Relaxed surfaces of Nd4O4S3 (Amm2)

Miller indices refer to the conventional cell with roughly a = 8.3 Å, b = 4.0 Å, c = 12.6 Å. A slab's termination, or an adsorbate's site, needn't be the most stable one. Unless it was free, the lattice is the bulk crystal's, which may come from another functional.

A (100) slab (16 Nd, 16 O and 12 S atoms), relaxed in r2SCAN+rVV10:
44
Lattice="3.9395 0 0 0 12.5693 0 0 0 32.2042" pbc="T T F"
Nd 1.97 6.369 7.934
O 0 7.596 7.874
S 0 4.234 8.096
O 0 1.321 9.735
Nd 1.97 2.495 9.678
O 1.97 7.402 9.935
Nd 0 8.628 9.923
S 1.97 10.821 10.584
S 0 4.455 10.976
Nd 0 0.276 11.752
O 1.97 1.556 11.873
O 0 7.7 12.017
Nd 1.97 6.384 12.064
S 1.97 10.657 12.743
S 0 4.45 13.181
O 0 1.083 13.992
Nd 1.97 2.361 14.096
O 1.97 7.365 14.136
Nd 0 8.668 14.177
S 1.97 10.245 15.891
Nd 0 12.52 16.031
O 1.97 1.133 16.052
Nd 1.97 6.235 16.173
O 0 7.418 16.152
S 0 3.96 16.314
Nd 1.97 2.383 18.027
O 0 1.081 18.068
Nd 0 8.646 18.108
O 1.97 7.368 18.212
S 1.97 10.734 19.023
S 0 4.372 19.461
Nd 0 0.099 20.14
O 1.97 1.416 20.187
O 0 7.841 20.332
Nd 1.97 6.561 20.452
S 1.97 10.74 21.228
S 0 4.536 21.621
O 0 1.118 22.269
Nd 1.97 2.344 22.282
O 1.97 7.605 22.469
Nd 0 8.78 22.526
S 1.97 10.519 24.109
Nd 0 0.085 24.27
O 1.97 1.311 24.33

A (100) slab (24 Nd, 24 O and 18 S atoms), relaxed in r2SCAN+rVV10 with the first 28 atoms held:
66
Lattice="3.9395 0 0 0 12.5693 0 0 0 40.5463" pbc="T T F"
O 1.97 1.169 16.102
S 0 3.98 16.102
Nd 1.97 6.281 16.102
O 0 7.453 16.102
S 1.97 10.265 16.102
Nd 0 12.566 16.102
O 0 1.14 18.134
Nd 1.97 2.428 18.06
O 1.97 7.425 18.134
Nd 0 8.712 18.06
S 0 4.482 19.194
S 1.97 10.766 19.194
Nd 0 0.234 20.273
O 1.97 1.536 20.273
Nd 1.97 6.518 20.273
O 0 7.821 20.273
S 0 4.482 21.353
S 1.97 10.766 21.353
O 0 1.14 22.412
O 1.97 7.425 22.412
Nd 1.97 2.428 22.486
Nd 0 8.712 22.486
O 1.97 1.169 24.444
S 0 3.98 24.444
Nd 1.97 6.281 24.444
O 0 7.453 24.444
S 1.97 10.265 24.444
Nd 0 12.566 24.444
Nd 1.97 6.389 7.913
O 0 7.626 7.856
S 0 4.255 8.019
O 0 1.372 9.746
Nd 1.97 2.549 9.666
O 1.97 7.452 9.912
Nd 0 8.669 9.893
S 1.97 10.855 10.66
S 0 4.53 10.918
Nd 0 0.354 11.779
O 1.97 1.625 11.884
Nd 1.97 6.44 12.037
O 0 7.771 12.003
S 1.97 10.736 12.805
S 0 4.485 13.109
O 0 1.108 14.034
Nd 1.97 2.41 14.132
O 1.97 7.454 14.101
Nd 0 8.734 14.165
O 0 1.169 26.445
Nd 1.97 2.45 26.382
Nd 0 8.695 26.414
O 1.97 7.393 26.513
S 1.97 10.77 27.438
S 0 4.451 27.741
Nd 0 0.155 28.509
O 1.97 1.487 28.543
O 0 7.91 28.662
Nd 1.97 6.638 28.767
S 1.97 10.815 29.629
S 0 4.57 29.886
O 0 1.167 30.634
Nd 1.97 2.384 30.653
O 1.97 7.657 30.8
Nd 0 8.834 30.88
S 1.97 10.54 32.528
Nd 0 0.105 32.634
O 1.97 1.342 32.69
